Relaxed crystal structures

Li3BiMg2O6 (Fddd), relaxed in r2SCAN+rVV10:
{"group": "Fddd", "origin": 2, "cell": {"a": 5.982, "b": 8.698, "c": 18.06}, "sites": [["Bi", "8a", 0.125, 0.125, 0.125], ["Mg", "16g", 0.125, 0.125, 0.2943], ["Li", "16g", 0.125, 0.625, 0.2849], ["Li", "8b", 0.125, 0.625, 0.125], ["O", "16f", 0.125, 0.3664, 0.125], ["O", "32h", 0.118, 0.3656, 0.2914]]}

LiMgGaO3 (Cmc21), relaxed in r2SCAN+rVV10:
{"group": "Cmc2_1", "cell": {"a": 3.144, "b": 16.451, "c": 5.084}, "sites": [["Li", "4a", 0, 0.446, 0], ["Ga", "4a", 0, 0.1065, 0.0183], ["Mg", "4a", 0, 0.2185, 0.5139], ["O", "4a", 0, 0.4388, 0.389], ["O", "4a", 0, 0.1106, 0.3765], ["O", "4a", 0, 0.2177, 0.9031]]}

Mg5Zn7O12 (Pm), relaxed in r2SCAN+rVV10:
{"group": "Pm", "cell": {"a": 5.15, "b": 9.752, "c": 5.603, "beta": 90}, "sites": [["Zn", "1a", 0, 0, 0.333], ["Zn", "2c", 0.0006, 0.3334, 0.3308], ["Zn", "1a", 0.5002, 0, 0.666], ["Zn", "2c", 0.4975, 0.3334, 0.6647], ["Zn", "1b", -0.0014, 0.5, 0.828], ["Mg", "2c", 0.0005, 0.1671, 0.8298], ["Mg", "1b", 0.4984, 0.5, 0.1673], ["Mg", "2c", 0.5003, 0.1666, 0.1689], ["O", "1a", 0.3857, 0, 0.331], ["O", "2c", 0.3851, 0.3334, 0.3297], ["O", "1a", 0.8859, 0, 0.668], ["O", "2c", 0.8832, 0.3323, 0.665], ["O", "1b", 0.3836, 0.5, 0.8341], ["O", "2c", 0.3826, 0.1668, 0.8356], ["O", "1b", 0.8805, 0.5, 0.164], ["O", "2c", 0.8825, 0.1665, 0.1626]]}

MgZnO2 (Cmmm), relaxed in r2SCAN+rVV10:
{"group": "Cmmm", "cell": {"a": 7.729, "b": 7.751, "c": 3.268}, "sites": [["Zn", "4g", 0.1805, 0, 0], ["Mg", "4j", 0, 0.3184, 0.5], ["O", "4i", 0, 0.1856, 0], ["O", "4h", 0.3182, 0, 0.5]]}

Mg9CdZn10O20 (Pm), relaxed in r2SCAN+rVV10:
{"group": "Pm", "cell": {"a": 5.165, "b": 16.389, "c": 5.625, "beta": 89.96}, "sites": [["Zn", "1a", 0, 0, 0.333], ["Zn", "2c", -0.0002, 0.1981, 0.3327], ["Zn", "2c", 0.0016, 0.3954, 0.3287], ["Zn", "1a", 0.5001, 0, 0.6662], ["Zn", "2c", 0.5003, 0.1981, 0.6656], ["Zn", "2c", 0.4973, 0.396, 0.6637], ["Cd", "1b", -0.0061, 0.5, 0.8246], ["Mg", "2c", 0.0007, 0.0982, 0.8301], ["Mg", "2c", 0.0013, 0.2941, 0.8296], ["Mg", "1b", 0.5006, 0.5, 0.1785], ["Mg", "2c", 0.5003, 0.0994, 0.17], ["Mg", "2c", 0.5004, 0.2985, 0.1689], ["O", "1a", 0.3854, 0, 0.3321], ["O", "2c", 0.3852, 0.199, 0.3314], ["O", "2c", 0.3847, 0.3984, 0.3286], ["O", "1a", 0.8847, 0, 0.6665], ["O", "2c", 0.8845, 0.1961, 0.6657], ["O", "2c", 0.8786, 0.3877, 0.6561], ["O", "1b", 0.4255, 0.5, 0.834], ["O", "2c", 0.3824, 0.0991, 0.8372], ["O", "2c", 0.3816, 0.2973, 0.8365], ["O", "1b", 0.8799, 0.5, 0.1995], ["O", "2c", 0.8824, 0.099, 0.1622], ["O", "2c", 0.8819, 0.2967, 0.1597]]}

Mg11CdZn12O24 (Pm), relaxed in r2SCAN+rVV10:
{"group": "Pm", "cell": {"a": 7.635, "b": 9.813, "c": 7.636, "beta": 94.87}, "sites": [["Zn", "1a", 0.8335, 0, 0.1665], ["Zn", "2c", 0.8373, 0.3292, 0.1638], ["Zn", "1a", 0.3341, 0, 0.6661], ["Zn", "2c", 0.3328, 0.3307, 0.6686], ["Zn", "1a", 0.9166, 0, 0.5823], ["Zn", "2c", 0.9231, 0.3296, 0.5868], ["Zn", "1a", 0.4185, 0, 0.0836], ["Zn", "2c", 0.4116, 0.3314, 0.0774], ["Cd", "1b", 0.5871, 0.5, 0.4164], ["Mg", "2c", 0.5858, 0.164, 0.4152], ["Mg", "1b", 0.0836, 0.5, 0.9125], ["Mg", "2c", 0.0859, 0.1637, 0.9155], ["Mg", "1b", 0.1577, 0.5, 0.3317], ["Mg", "2c", 0.1659, 0.1659, 0.3351], ["Mg", "1b", 0.6684, 0.5, 0.8437], ["Mg", "2c", 0.6655, 0.1663, 0.8346], ["O", "1a", 0.0272, 0, 0.3585], ["O", "2c", 0.0259, 0.331, 0.359], ["O", "1a", 0.527, 0, 0.858], ["O", "2c", 0.5288, 0.3336, 0.8564], ["O", "1a", 0.1095, 0, 0.7741], ["O", "2c", 0.1114, 0.3303, 0.7824], ["O", "1a", 0.6097, 0, 0.2764], ["O", "2c", 0.6094, 0.3186, 0.2614], ["O", "1b", 0.796, 0.5, 0.6316], ["O", "2c", 0.7736, 0.1665, 0.6092], ["O", "1b", 0.2734, 0.5, 0.1093], ["O", "2c", 0.2722, 0.1646, 0.1095], ["O", "1b", 0.3366, 0.5, 0.5317], ["O", "2c", 0.3607, 0.1663, 0.5227], ["O", "1b", 0.8634, 0.5, 0.0306], ["O", "2c", 0.8609, 0.1639, 0.0203]]}

Mg11CdZn12O24 (P-3m1), relaxed in r2SCAN+rVV10:
{"group": "P-3m1", "cell": {"a": 6.02, "c": 14.673}, "sites": [["Cd", "1a", 0, 0, 0], ["Mg", "3e", 0.5, 0, 0], ["Mg", "2d", "1/3", "2/3", 0.3354], ["Mg", "6i", 0.8336, 0.1664, 0.3348], ["Zn", "1b", 0, 0, 0.5], ["Zn", "3f", 0.5, 0, 0.5], ["Zn", "2d", "1/3", "2/3", 0.8282], ["Zn", "6i", 0.8322, 0.1678, 0.8307], ["O", "2c", 0, 0, 0.2535], ["O", "6i", 0.4988, 0.5012, 0.2553], ["O", "2d", "1/3", "2/3", 0.5852], ["O", "6i", 0.8336, 0.1664, 0.5849], ["O", "2d", "1/3", "2/3", 0.0805], ["O", "6i", 0.8252, 0.1748, 0.087]]}
